Relaxed structures from a DFT study of an adlayer of atomic I on Mo/N-terminated β-Mo2N(001)

They can include metastable forms and reference structures, such as a clean host or a free molecule. Learned potentials proposed many of the starting structures, and made any amorphous part.

A slab (I3Mo72N36), relaxed in rev-vdW-DF2 with the first 72 atoms held:
111
Lattice="12.0037 0 0 -3.0009 9.0027 0 0 0 25" pbc="T T F"
Mo 1.511 1.5 6
Mo 7.512 1.5 6
Mo -1.49 4.501 6
Mo 4.511 4.501 6
Mo 1.51 7.502 6
Mo 7.512 7.502 6
N 0.01 0 6.094
N 6.012 0 6.094
N 3.011 3.001 6.094
N 9.013 3.001 6.094
N 0.01 6.002 6.094
N 6.012 6.002 6.094
Mo 4.511 1.5 6.188
Mo 10.513 1.5 6.188
Mo 1.511 4.501 6.188
Mo 7.512 4.501 6.188
Mo -1.49 7.502 6.188
Mo 4.511 7.502 6.188
Mo 3.011 0 7.997
Mo 9.013 0 7.997
Mo 0.01 3.001 7.997
Mo 6.012 3.001 7.997
Mo 3.011 6.002 7.997
Mo 9.013 6.002 7.997
N 1.511 1.5 8.091
N 7.512 1.5 8.091
N -1.49 4.501 8.091
N 4.511 4.501 8.091
N 1.51 7.502 8.091
N 7.512 7.502 8.091
Mo 0.01 0 8.185
Mo 6.012 0 8.185
Mo 3.011 3.001 8.185
Mo 9.013 3.001 8.185
Mo 0.01 6.002 8.185
Mo 6.012 6.002 8.185
Mo 4.511 1.5 9.993
Mo 10.513 1.5 9.993
Mo 1.511 4.501 9.993
Mo 7.512 4.501 9.993
Mo -1.49 7.502 9.993
Mo 4.511 7.502 9.993
N 3.011 0 10.088
N 9.013 0 10.088
N 0.01 3.001 10.088
N 6.012 3.001 10.088
N 3.011 6.002 10.088
N 9.013 6.002 10.088
Mo 1.511 1.5 10.182
Mo 7.512 1.5 10.182
Mo -1.49 4.501 10.182
Mo 4.511 4.501 10.182
Mo 1.51 7.502 10.182
Mo 7.512 7.502 10.182
Mo 0.01 0 11.99
Mo 6.012 0 11.99
Mo 3.011 3.001 11.99
Mo 9.013 3.001 11.99
Mo 0.01 6.002 11.99
Mo 6.012 6.002 11.99
N 4.511 1.5 12.084
N 10.513 1.5 12.084
N 1.511 4.501 12.084
N 7.512 4.501 12.084
N -1.49 7.502 12.084
N 4.511 7.502 12.084
Mo 3.011 0 12.178
Mo 9.013 0 12.178
Mo 0.01 3.001 12.178
Mo 6.012 3.001 12.178
Mo 3.011 6.002 12.178
Mo 9.013 6.002 12.178
N 5.999 0.006 14.043
N -2.978 8.996 14.043
Mo 7.506 1.496 14.112
N 3.008 3.013 14.068
N 9.013 2.991 14.061
N 0.013 5.99 14.068
N 6.011 6.012 14.061
Mo 7.518 7.507 14.113
Mo 1.488 1.502 14.163
Mo 10.506 1.498 14.243
Mo 4.515 4.523 14.185
Mo 7.512 4.501 14.232
Mo 10.509 4.479 14.186
Mo 1.533 7.501 14.163
Mo 4.519 7.505 14.243
Mo 4.507 1.498 14.262
Mo 1.511 4.502 14.261
Mo -1.486 7.505 14.262
Mo 3.011 0 15.972
Mo -0.011 2.969 16.001
Mo 6.034 3.011 15.987
Mo 3.031 6.033 16.001
Mo 8.99 5.991 15.987
Mo 6.011 9.002 15.969
Mo 0.013 0.076 16.072
Mo 3.02 2.971 16.055
Mo 9.049 3.067 16.099
Mo 5.977 5.937 16.098
Mo 0.002 6.032 16.055
Mo 3.007 8.927 16.072
N 7.503 1.511 16.186
N 7.522 7.492 16.188
N 1.555 1.499 16.314
N -1.437 4.54 16.312
N 4.458 4.463 16.312
N 1.466 7.504 16.315
I 10.659 1.519 18.234
I 7.512 4.501 18.227
I 4.371 7.49 18.233

A slab (I4Mo72N36), relaxed in rev-vdW-DF2 with the first 72 atoms held:
112
Lattice="12.0037 0 0 -3.0009 9.0027 0 0 0 25" pbc="T T F"
Mo 1.511 1.5 6
Mo 7.512 1.5 6
Mo -1.49 4.501 6
Mo 4.511 4.501 6
Mo 1.51 7.502 6
Mo 7.512 7.502 6
N 0.01 0 6.094
N 6.012 0 6.094
N 3.011 3.001 6.094
N 9.013 3.001 6.094
N 0.01 6.002 6.094
N 6.012 6.002 6.094
Mo 4.511 1.5 6.188
Mo 10.513 1.5 6.188
Mo 1.511 4.501 6.188
Mo 7.512 4.501 6.188
Mo -1.49 7.502 6.188
Mo 4.511 7.502 6.188
Mo 3.011 0 7.997
Mo 9.013 0 7.997
Mo 0.01 3.001 7.997
Mo 6.012 3.001 7.997
Mo 3.011 6.002 7.997
Mo 9.013 6.002 7.997
N 1.511 1.5 8.091
N 7.512 1.5 8.091
N -1.49 4.501 8.091
N 4.511 4.501 8.091
N 1.51 7.502 8.091
N 7.512 7.502 8.091
Mo 0.01 0 8.185
Mo 6.012 0 8.185
Mo 3.011 3.001 8.185
Mo 9.013 3.001 8.185
Mo 0.01 6.002 8.185
Mo 6.012 6.002 8.185
Mo 4.511 1.5 9.993
Mo 10.513 1.5 9.993
Mo 1.511 4.501 9.993
Mo 7.512 4.501 9.993
Mo -1.49 7.502 9.993
Mo 4.511 7.502 9.993
N 3.011 0 10.088
N 9.013 0 10.088
N 0.01 3.001 10.088
N 6.012 3.001 10.088
N 3.011 6.002 10.088
N 9.013 6.002 10.088
Mo 1.511 1.5 10.182
Mo 7.512 1.5 10.182
Mo -1.49 4.501 10.182
Mo 4.511 4.501 10.182
Mo 1.51 7.502 10.182
Mo 7.512 7.502 10.182
Mo 0.01 0 11.99
Mo 6.012 0 11.99
Mo 3.011 3.001 11.99
Mo 9.013 3.001 11.99
Mo 0.01 6.002 11.99
Mo 6.012 6.002 11.99
N 4.511 1.5 12.084
N 10.513 1.5 12.084
N 1.511 4.501 12.084
N 7.512 4.501 12.084
N -1.49 7.502 12.084
N 4.511 7.502 12.084
Mo 3.011 0 12.178
Mo 9.013 0 12.178
Mo 0.01 3.001 12.178
Mo 6.012 3.001 12.178
Mo 3.011 6.002 12.178
Mo 9.013 6.002 12.178
N 0.001 0 14.047
N 6.004 0.001 14.047
N 3.019 3.001 14.048
N 9.021 3.001 14.048
N 0.01 6.002 14.058
N 6.011 6.001 14.058
Mo 1.51 1.5 14.151
Mo 7.512 1.499 14.151
Mo -1.482 4.496 14.161
Mo 1.489 4.492 14.242
Mo 4.519 4.495 14.16
Mo 7.491 4.492 14.242
Mo -1.47 7.51 14.242
Mo 1.503 7.508 14.156
Mo 4.532 7.51 14.242
Mo 7.505 7.507 14.157
Mo 4.509 1.499 14.262
Mo 10.511 1.499 14.262
Mo 0.034 3.03 15.991
Mo 6.036 3.03 15.991
Mo 3.012 6.005 15.99
Mo 9.014 6.005 15.99
Mo -0.013 8.972 15.991
Mo 5.988 8.972 15.992
Mo 2.945 3.03 16.069
Mo 8.947 3.03 16.069
Mo 0.005 5.996 16.097
Mo 6.007 5.997 16.097
Mo -2.929 8.971 16.068
Mo 3.073 8.971 16.068
N 1.517 7.516 16.248
N 7.519 7.516 16.249
N 1.509 1.498 16.259
N 7.51 1.498 16.259
N 4.498 4.481 16.253
N 10.499 4.481 16.254
I 1.44 4.351 18.247
I 7.441 4.351 18.247
I -1.437 7.639 18.244
I 4.564 7.639 18.244

A slab (I4Mo72N36), relaxed in rev-vdW-DF2 with the first 72 atoms held:
112
Lattice="12.0037 0 0 -3.0009 9.0027 0 0 0 25" pbc="T T F"
Mo 1.511 1.5 6
Mo 7.512 1.5 6
Mo -1.49 4.501 6
Mo 4.511 4.501 6
Mo 1.51 7.502 6
Mo 7.512 7.502 6
N 0.01 0 6.094
N 6.012 0 6.094
N 3.011 3.001 6.094
N 9.013 3.001 6.094
N 0.01 6.002 6.094
N 6.012 6.002 6.094
Mo 4.511 1.5 6.188
Mo 10.513 1.5 6.188
Mo 1.511 4.501 6.188
Mo 7.512 4.501 6.188
Mo -1.49 7.502 6.188
Mo 4.511 7.502 6.188
Mo 3.011 0 7.997
Mo 9.013 0 7.997
Mo 0.01 3.001 7.997
Mo 6.012 3.001 7.997
Mo 3.011 6.002 7.997
Mo 9.013 6.002 7.997
N 1.511 1.5 8.091
N 7.512 1.5 8.091
N -1.49 4.501 8.091
N 4.511 4.501 8.091
N 1.51 7.502 8.091
N 7.512 7.502 8.091
Mo 0.01 0 8.185
Mo 6.012 0 8.185
Mo 3.011 3.001 8.185
Mo 9.013 3.001 8.185
Mo 0.01 6.002 8.185
Mo 6.012 6.002 8.185
Mo 4.511 1.5 9.993
Mo 10.513 1.5 9.993
Mo 1.511 4.501 9.993
Mo 7.512 4.501 9.993
Mo -1.49 7.502 9.993
Mo 4.511 7.502 9.993
N 3.011 0 10.088
N 9.013 0 10.088
N 0.01 3.001 10.088
N 6.012 3.001 10.088
N 3.011 6.002 10.088
N 9.013 6.002 10.088
Mo 1.511 1.5 10.182
Mo 7.512 1.5 10.182
Mo -1.49 4.501 10.182
Mo 4.511 4.501 10.182
Mo 1.51 7.502 10.182
Mo 7.512 7.502 10.182
Mo 0.01 0 11.99
Mo 6.012 0 11.99
Mo 3.011 3.001 11.99
Mo 9.013 3.001 11.99
Mo 0.01 6.002 11.99
Mo 6.012 6.002 11.99
N 4.511 1.5 12.084
N 10.513 1.5 12.084
N 1.511 4.501 12.084
N 7.512 4.501 12.084
N -1.49 7.502 12.084
N 4.511 7.502 12.084
Mo 3.011 0 12.178
Mo 9.013 0 12.178
Mo 0.01 3.001 12.178
Mo 6.012 3.001 12.178
Mo 3.011 6.002 12.178
Mo 9.013 6.002 12.178
N -2.984 9 14.045
N 3.018 9 14.045
Mo 1.518 1.492 14.149
N 3.008 2.998 14.058
N 9.01 2.998 14.058
N 0 5.999 14.051
N 6.001 5.999 14.051
Mo 4.49 1.492 14.243
Mo 7.52 1.493 14.15
Mo 10.492 1.492 14.243
Mo -1.502 4.507 14.166
Mo 1.534 4.514 14.242
Mo 4.5 4.506 14.168
Mo 7.536 4.514 14.242
Mo 1.511 7.505 14.153
Mo 7.513 7.506 14.153
Mo -1.483 7.507 14.263
Mo 4.519 7.506 14.263
Mo 3.032 0.031 15.992
Mo 9.034 0.031 15.992
Mo 0.001 2.988 15.986
Mo 6.001 2.987 15.987
Mo 2.986 5.972 15.993
Mo 8.988 5.971 15.993
Mo 5.953 0.037 16.067
Mo 11.955 0.037 16.066
Mo 3.03 3.026 16.098
Mo 9.03 3.024 16.098
Mo 0.084 5.977 16.072
Mo 6.086 5.976 16.072
N 1.514 1.496 16.24
N 7.515 1.496 16.241
N -1.465 4.531 16.261
N 4.538 4.532 16.264
N 1.518 7.511 16.263
N 7.519 7.51 16.262
I 4.488 1.388 18.239
I 10.488 1.384 18.239
I 1.612 4.667 18.252
I 7.618 4.67 18.253

A slab (I4Mo72N36), relaxed in rev-vdW-DF2 with the first 72 atoms held:
112
Lattice="12.0037 0 0 -3.0009 9.0027 0 0 0 25" pbc="T T F"
Mo 1.511 1.5 6
Mo 7.512 1.5 6
Mo -1.49 4.501 6
Mo 4.511 4.501 6
Mo 1.51 7.502 6
Mo 7.512 7.502 6
N 0.01 0 6.094
N 6.012 0 6.094
N 3.011 3.001 6.094
N 9.013 3.001 6.094
N 0.01 6.002 6.094
N 6.012 6.002 6.094
Mo 4.511 1.5 6.188
Mo 10.513 1.5 6.188
Mo 1.511 4.501 6.188
Mo 7.512 4.501 6.188
Mo -1.49 7.502 6.188
Mo 4.511 7.502 6.188
Mo 3.011 0 7.997
Mo 9.013 0 7.997
Mo 0.01 3.001 7.997
Mo 6.012 3.001 7.997
Mo 3.011 6.002 7.997
Mo 9.013 6.002 7.997
N 1.511 1.5 8.091
N 7.512 1.5 8.091
N -1.49 4.501 8.091
N 4.511 4.501 8.091
N 1.51 7.502 8.091
N 7.512 7.502 8.091
Mo 0.01 0 8.185
Mo 6.012 0 8.185
Mo 3.011 3.001 8.185
Mo 9.013 3.001 8.185
Mo 0.01 6.002 8.185
Mo 6.012 6.002 8.185
Mo 4.511 1.5 9.993
Mo 10.513 1.5 9.993
Mo 1.511 4.501 9.993
Mo 7.512 4.501 9.993
Mo -1.49 7.502 9.993
Mo 4.511 7.502 9.993
N 3.011 0 10.088
N 9.013 0 10.088
N 0.01 3.001 10.088
N 6.012 3.001 10.088
N 3.011 6.002 10.088
N 9.013 6.002 10.088
Mo 1.511 1.5 10.182
Mo 7.512 1.5 10.182
Mo -1.49 4.501 10.182
Mo 4.511 4.501 10.182
Mo 1.51 7.502 10.182
Mo 7.512 7.502 10.182
Mo 0.01 0 11.99
Mo 6.012 0 11.99
Mo 3.011 3.001 11.99
Mo 9.013 3.001 11.99
Mo 0.01 6.002 11.99
Mo 6.012 6.002 11.99
N 4.511 1.5 12.084
N 10.513 1.5 12.084
N 1.511 4.501 12.084
N 7.512 4.501 12.084
N -1.49 7.502 12.084
N 4.511 7.502 12.084
Mo 3.011 0 12.178
Mo 9.013 0 12.178
Mo 0.01 3.001 12.178
Mo 6.012 3.001 12.178
Mo 3.011 6.002 12.178
Mo 9.013 6.002 12.178
N 3.003 3.002 14.046
N 9.005 3.002 14.046
N 0.019 6.002 14.048
N 6.02 6.002 14.048
N 0.01 0 14.059
N 6.013 0.001 14.059
Mo 1.503 1.506 14.156
Mo 4.532 1.509 14.243
Mo 7.505 1.507 14.156
Mo 10.534 1.509 14.242
Mo -1.491 4.5 14.151
Mo 4.511 4.5 14.151
Mo -1.511 7.494 14.242
Mo 1.519 7.498 14.162
Mo 4.49 7.494 14.242
Mo 7.52 7.497 14.162
Mo 1.508 4.501 14.262
Mo 7.51 4.5 14.262
Mo 3.014 0.004 15.99
Mo 9.016 0.005 15.99
Mo -0.013 2.971 15.991
Mo 5.989 2.971 15.99
Mo 3.036 6.032 15.992
Mo 9.037 6.032 15.992
Mo 3.073 2.969 16.067
Mo 9.074 2.969 16.067
Mo -0.056 6.03 16.069
Mo 5.946 6.03 16.069
Mo -2.996 8.995 16.098
Mo 3.006 8.995 16.097
N 1.516 1.514 16.248
N 7.517 1.514 16.247
N -1.492 4.498 16.259
N 4.509 4.499 16.259
N 1.495 7.481 16.256
N 7.498 7.481 16.255
I 4.561 1.637 18.243
I 10.562 1.636 18.243
I -1.567 7.35 18.248
I 4.436 7.351 18.247

A slab (I4Mo72N36), relaxed in rev-vdW-DF2 with the first 72 atoms held:
112
Lattice="12.0037 0 0 -3.0009 9.0027 0 0 0 25" pbc="T T F"
Mo 1.511 1.5 6
Mo 7.512 1.5 6
Mo -1.49 4.501 6
Mo 4.511 4.501 6
Mo 1.51 7.502 6
Mo 7.512 7.502 6
N 0.01 0 6.094
N 6.012 0 6.094
N 3.011 3.001 6.094
N 9.013 3.001 6.094
N 0.01 6.002 6.094
N 6.012 6.002 6.094
Mo 4.511 1.5 6.188
Mo 10.513 1.5 6.188
Mo 1.511 4.501 6.188
Mo 7.512 4.501 6.188
Mo -1.49 7.502 6.188
Mo 4.511 7.502 6.188
Mo 3.011 0 7.997
Mo 9.013 0 7.997
Mo 0.01 3.001 7.997
Mo 6.012 3.001 7.997
Mo 3.011 6.002 7.997
Mo 9.013 6.002 7.997
N 1.511 1.5 8.091
N 7.512 1.5 8.091
N -1.49 4.501 8.091
N 4.511 4.501 8.091
N 1.51 7.502 8.091
N 7.512 7.502 8.091
Mo 0.01 0 8.185
Mo 6.012 0 8.185
Mo 3.011 3.001 8.185
Mo 9.013 3.001 8.185
Mo 0.01 6.002 8.185
Mo 6.012 6.002 8.185
Mo 4.511 1.5 9.993
Mo 10.513 1.5 9.993
Mo 1.511 4.501 9.993
Mo 7.512 4.501 9.993
Mo -1.49 7.502 9.993
Mo 4.511 7.502 9.993
N 3.011 0 10.088
N 9.013 0 10.088
N 0.01 3.001 10.088
N 6.012 3.001 10.088
N 3.011 6.002 10.088
N 9.013 6.002 10.088
Mo 1.511 1.5 10.182
Mo 7.512 1.5 10.182
Mo -1.49 4.501 10.182
Mo 4.511 4.501 10.182
Mo 1.51 7.502 10.182
Mo 7.512 7.502 10.182
Mo 0.01 0 11.99
Mo 6.012 0 11.99
Mo 3.011 3.001 11.99
Mo 9.013 3.001 11.99
Mo 0.01 6.002 11.99
Mo 6.012 6.002 11.99
N 4.511 1.5 12.084
N 10.513 1.5 12.084
N 1.511 4.501 12.084
N 7.512 4.501 12.084
N -1.49 7.502 12.084
N 4.511 7.502 12.084
Mo 3.011 0 12.178
Mo 9.013 0 12.178
Mo 0.01 3.001 12.178
Mo 6.012 3.001 12.178
Mo 3.011 6.002 12.178
Mo 9.013 6.002 12.178
N 9.007 2.994 14.045
N 9 8.997 14.043
Mo 1.509 1.493 14.11
N 3.007 2.985 14.063
Mo -1.494 4.502 14.117
N -0.002 5.994 14.06
N 6.004 5.99 14.065
N 3.01 8.985 14.062
Mo 4.523 1.519 14.243
Mo 7.516 1.507 14.152
Mo 1.508 4.497 14.232
Mo 4.508 4.491 14.184
Mo 7.534 4.525 14.24
Mo -1.454 7.525 14.241
Mo 1.503 7.5 14.177
Mo 7.523 7.509 14.156
Mo 10.498 1.494 14.266
Mo 4.531 7.511 14.267
Mo 0.021 3.014 15.981
Mo 5.981 2.959 15.986
Mo 2.985 5.973 15.996
Mo 8.972 5.96 15.984
Mo -0.034 8.974 15.977
Mo 5.989 8.978 15.985
Mo 6.03 0.074 16.082
Mo 8.993 3.041 16.069
Mo 3.056 3.089 16.098
Mo 0.097 6.047 16.096
Mo 6.096 6.017 16.085
Mo -2.951 8.989 16.066
N 1.533 1.543 16.192
N -1.459 4.527 16.197
N 7.571 1.51 16.277
N 4.577 4.573 16.285
N 1.582 7.557 16.276
N 7.525 7.562 16.282
I 1.492 4.497 18.224
I 4.765 1.671 18.269
I 7.785 4.692 18.284
I -1.349 7.806 18.264

A slab (I5Mo72N36), relaxed in rev-vdW-DF2 with the first 72 atoms held:
113
Lattice="12.0037 0 0 -3.0009 9.0027 0 0 0 25" pbc="T T F"
Mo 1.511 1.5 6
Mo 7.512 1.5 6
Mo -1.49 4.501 6
Mo 4.511 4.501 6
Mo 1.51 7.502 6
Mo 7.512 7.502 6
N 0.01 0 6.094
N 6.012 0 6.094
N 3.011 3.001 6.094
N 9.013 3.001 6.094
N 0.01 6.002 6.094
N 6.012 6.002 6.094
Mo 4.511 1.5 6.188
Mo 10.513 1.5 6.188
Mo 1.511 4.501 6.188
Mo 7.512 4.501 6.188
Mo -1.49 7.502 6.188
Mo 4.511 7.502 6.188
Mo 3.011 0 7.997
Mo 9.013 0 7.997
Mo 0.01 3.001 7.997
Mo 6.012 3.001 7.997
Mo 3.011 6.002 7.997
Mo 9.013 6.002 7.997
N 1.511 1.5 8.091
N 7.512 1.5 8.091
N -1.49 4.501 8.091
N 4.511 4.501 8.091
N 1.51 7.502 8.091
N 7.512 7.502 8.091
Mo 0.01 0 8.185
Mo 6.012 0 8.185
Mo 3.011 3.001 8.185
Mo 9.013 3.001 8.185
Mo 0.01 6.002 8.185
Mo 6.012 6.002 8.185
Mo 4.511 1.5 9.993
Mo 10.513 1.5 9.993
Mo 1.511 4.501 9.993
Mo 7.512 4.501 9.993
Mo -1.49 7.502 9.993
Mo 4.511 7.502 9.993
N 3.011 0 10.088
N 9.013 0 10.088
N 0.01 3.001 10.088
N 6.012 3.001 10.088
N 3.011 6.002 10.088
N 9.013 6.002 10.088
Mo 1.511 1.5 10.182
Mo 7.512 1.5 10.182
Mo -1.49 4.501 10.182
Mo 4.511 4.501 10.182
Mo 1.51 7.502 10.182
Mo 7.512 7.502 10.182
Mo 0.01 0 11.99
Mo 6.012 0 11.99
Mo 3.011 3.001 11.99
Mo 9.013 3.001 11.99
Mo 0.01 6.002 11.99
Mo 6.012 6.002 11.99
N 4.511 1.5 12.084
N 10.513 1.5 12.084
N 1.511 4.501 12.084
N 7.512 4.501 12.084
N -1.49 7.502 12.084
N 4.511 7.502 12.084
Mo 3.011 0 12.178
Mo 9.013 0 12.178
Mo 0.01 3.001 12.178
Mo 6.012 3.001 12.178
Mo 3.011 6.002 12.178
Mo 9.013 6.002 12.178
N 6.009 5.981 14.048
N 3.001 2.98 14.076
N 8.992 2.986 14.051
Mo -1.494 4.508 14.115
N -0.003 5.985 14.051
Mo 7.526 7.494 14.109
N 3.001 8.979 14.08
N 8.996 8.993 14.053
Mo 1.503 1.488 14.16
Mo 4.517 1.497 14.245
Mo 7.505 1.505 14.183
Mo 10.551 1.528 14.237
Mo 1.542 4.525 14.241
Mo 4.514 4.499 14.177
Mo -1.499 7.498 14.234
Mo 1.496 7.492 14.155
Mo 4.524 7.525 14.238
Mo 7.525 4.509 14.255
Mo -0.031 2.963 15.969
Mo 5.981 2.968 15.988
Mo 2.972 5.977 15.968
Mo 9.023 6.013 15.981
Mo 0.002 8.996 15.988
Mo 5.977 8.953 15.962
Mo 0.093 0.057 16.088
Mo 6.108 0.1 16.116
Mo 9.1 3.006 16.07
Mo 3.109 3.092 16.112
Mo 0.06 6.085 16.086
Mo 6.017 6.075 16.066
N 1.585 1.579 16.242
N -1.448 4.558 16.203
N 7.564 7.545 16.193
N 1.587 7.58 16.235
N 7.593 1.587 16.29
N 4.597 4.572 16.284
I -1.578 7.439 18.224
I 4.665 1.624 18.253
I 10.711 1.822 18.282
I 1.735 4.751 18.265
I 4.845 7.679 18.282

A slab (I5Mo72N36), relaxed in rev-vdW-DF2 with the first 72 atoms held:
113
Lattice="12.0037 0 0 -3.0009 9.0027 0 0 0 25" pbc="T T F"
Mo 1.511 1.5 6
Mo 7.512 1.5 6
Mo -1.49 4.501 6
Mo 4.511 4.501 6
Mo 1.51 7.502 6
Mo 7.512 7.502 6
N 0.01 0 6.094
N 6.012 0 6.094
N 3.011 3.001 6.094
N 9.013 3.001 6.094
N 0.01 6.002 6.094
N 6.012 6.002 6.094
Mo 4.511 1.5 6.188
Mo 10.513 1.5 6.188
Mo 1.511 4.501 6.188
Mo 7.512 4.501 6.188
Mo -1.49 7.502 6.188
Mo 4.511 7.502 6.188
Mo 3.011 0 7.997
Mo 9.013 0 7.997
Mo 0.01 3.001 7.997
Mo 6.012 3.001 7.997
Mo 3.011 6.002 7.997
Mo 9.013 6.002 7.997
N 1.511 1.5 8.091
N 7.512 1.5 8.091
N -1.49 4.501 8.091
N 4.511 4.501 8.091
N 1.51 7.502 8.091
N 7.512 7.502 8.091
Mo 0.01 0 8.185
Mo 6.012 0 8.185
Mo 3.011 3.001 8.185
Mo 9.013 3.001 8.185
Mo 0.01 6.002 8.185
Mo 6.012 6.002 8.185
Mo 4.511 1.5 9.993
Mo 10.513 1.5 9.993
Mo 1.511 4.501 9.993
Mo 7.512 4.501 9.993
Mo -1.49 7.502 9.993
Mo 4.511 7.502 9.993
N 3.011 0 10.088
N 9.013 0 10.088
N 0.01 3.001 10.088
N 6.012 3.001 10.088
N 3.011 6.002 10.088
N 9.013 6.002 10.088
Mo 1.511 1.5 10.182
Mo 7.512 1.5 10.182
Mo -1.49 4.501 10.182
Mo 4.511 4.501 10.182
Mo 1.51 7.502 10.182
Mo 7.512 7.502 10.182
Mo 0.01 0 11.99
Mo 6.012 0 11.99
Mo 3.011 3.001 11.99
Mo 9.013 3.001 11.99
Mo 0.01 6.002 11.99
Mo 6.012 6.002 11.99
N 4.511 1.5 12.084
N 10.513 1.5 12.084
N 1.511 4.501 12.084
N 7.512 4.501 12.084
N -1.49 7.502 12.084
N 4.511 7.502 12.084
Mo 3.011 0 12.178
Mo 9.013 0 12.178
Mo 0.01 3.001 12.178
Mo 6.012 3.001 12.178
Mo 3.011 6.002 12.178
Mo 9.013 6.002 12.178
N 6.009 5.98 14.048
N 3.001 2.981 14.078
N 8.991 2.987 14.052
Mo -1.495 4.51 14.114
N -0.004 5.985 14.051
Mo 7.527 7.494 14.107
N 3 8.98 14.082
N 8.996 8.993 14.053
Mo 1.503 1.487 14.161
Mo 4.515 1.495 14.245
Mo 7.503 1.504 14.185
Mo 10.55 1.529 14.236
Mo 1.542 4.526 14.24
Mo 4.514 4.499 14.178
Mo -1.501 7.496 14.233
Mo 1.495 7.492 14.152
Mo 4.523 7.523 14.237
Mo 7.524 4.508 14.255
Mo -0.032 2.963 15.967
Mo 5.98 2.967 15.987
Mo 2.97 5.977 15.966
Mo 9.021 6.012 15.982
Mo 0.003 8.996 15.988
Mo 5.978 8.951 15.96
Mo 0.097 0.06 16.089
Mo 6.115 0.102 16.119
Mo 9.101 3.008 16.07
Mo 3.111 3.095 16.113
Mo 0.06 6.087 16.086
Mo 6.017 6.075 16.066
N 1.588 1.581 16.242
N -1.447 4.558 16.203
N 7.565 7.546 16.191
N 1.588 7.581 16.232
N 7.596 1.591 16.293
N 4.599 4.575 16.286
I -1.58 7.436 18.221
I 4.662 1.62 18.25
I 10.719 1.818 18.281
I 1.737 4.753 18.266
I 4.842 7.687 18.281

A slab (I6Mo72N36), relaxed in rev-vdW-DF2 with the first 72 atoms held:
114
Lattice="12.0037 0 0 -3.0009 9.0027 0 0 0 25" pbc="T T F"
Mo 1.511 1.5 6
Mo 7.512 1.5 6
Mo -1.49 4.501 6
Mo 4.511 4.501 6
Mo 1.51 7.502 6
Mo 7.512 7.502 6
N 0.01 0 6.094
N 6.012 0 6.094
N 3.011 3.001 6.094
N 9.013 3.001 6.094
N 0.01 6.002 6.094
N 6.012 6.002 6.094
Mo 4.511 1.5 6.188
Mo 10.513 1.5 6.188
Mo 1.511 4.501 6.188
Mo 7.512 4.501 6.188
Mo -1.49 7.502 6.188
Mo 4.511 7.502 6.188
Mo 3.011 0 7.997
Mo 9.013 0 7.997
Mo 0.01 3.001 7.997
Mo 6.012 3.001 7.997
Mo 3.011 6.002 7.997
Mo 9.013 6.002 7.997
N 1.511 1.5 8.091
N 7.512 1.5 8.091
N -1.49 4.501 8.091
N 4.511 4.501 8.091
N 1.51 7.502 8.091
N 7.512 7.502 8.091
Mo 0.01 0 8.185
Mo 6.012 0 8.185
Mo 3.011 3.001 8.185
Mo 9.013 3.001 8.185
Mo 0.01 6.002 8.185
Mo 6.012 6.002 8.185
Mo 4.511 1.5 9.993
Mo 10.513 1.5 9.993
Mo 1.511 4.501 9.993
Mo 7.512 4.501 9.993
Mo -1.49 7.502 9.993
Mo 4.511 7.502 9.993
N 3.011 0 10.088
N 9.013 0 10.088
N 0.01 3.001 10.088
N 6.012 3.001 10.088
N 3.011 6.002 10.088
N 9.013 6.002 10.088
Mo 1.511 1.5 10.182
Mo 7.512 1.5 10.182
Mo -1.49 4.501 10.182
Mo 4.511 4.501 10.182
Mo 1.51 7.502 10.182
Mo 7.512 7.502 10.182
Mo 0.01 0 11.99
Mo 6.012 0 11.99
Mo 3.011 3.001 11.99
Mo 9.013 3.001 11.99
Mo 0.01 6.002 11.99
Mo 6.012 6.002 11.99
N 4.511 1.5 12.084
N 10.513 1.5 12.084
N 1.511 4.501 12.084
N 7.512 4.501 12.084
N -1.49 7.502 12.084
N 4.511 7.502 12.084
Mo 3.011 0 12.178
Mo 9.013 0 12.178
Mo 0.01 3.001 12.178
Mo 6.012 3.001 12.178
Mo 3.011 6.002 12.178
Mo 9.013 6.002 12.178
Mo 1.506 1.496 14.147
Mo 7.508 1.496 14.147
N 2.995 2.978 14.069
N 8.998 2.978 14.068
Mo -1.495 4.498 14.148
Mo 4.507 4.497 14.148
N -0.005 5.979 14.068
N 5.997 5.979 14.068
Mo 1.507 7.497 14.146
Mo 7.509 7.497 14.147
N 2.996 8.98 14.069
N 8.998 8.98 14.069
Mo 4.535 1.522 14.232
Mo 10.538 1.522 14.233
Mo 1.536 4.524 14.232
Mo 7.537 4.523 14.232
Mo -1.466 7.523 14.232
Mo 4.536 7.524 14.232
Mo -0.017 2.977 15.958
Mo 5.985 2.977 15.958
Mo 2.985 5.979 15.959
Mo 8.986 5.979 15.959
Mo -0.017 8.979 15.958
Mo 5.985 8.98 15.958
Mo 0.131 0.119 16.102
Mo 6.133 0.12 16.101
Mo 3.131 3.121 16.101
Mo 9.134 3.12 16.101
Mo 0.129 6.121 16.1
Mo 6.132 6.121 16.1
N 1.624 1.62 16.231
N 7.625 1.621 16.231
N -1.377 4.621 16.231
N 4.625 4.621 16.232
N 1.624 7.622 16.23
N 7.625 7.622 16.23
I 4.755 1.747 18.262
I 10.758 1.746 18.262
I 1.756 4.748 18.263
I 7.757 4.748 18.262
I -1.247 7.749 18.262
I 4.755 7.748 18.263
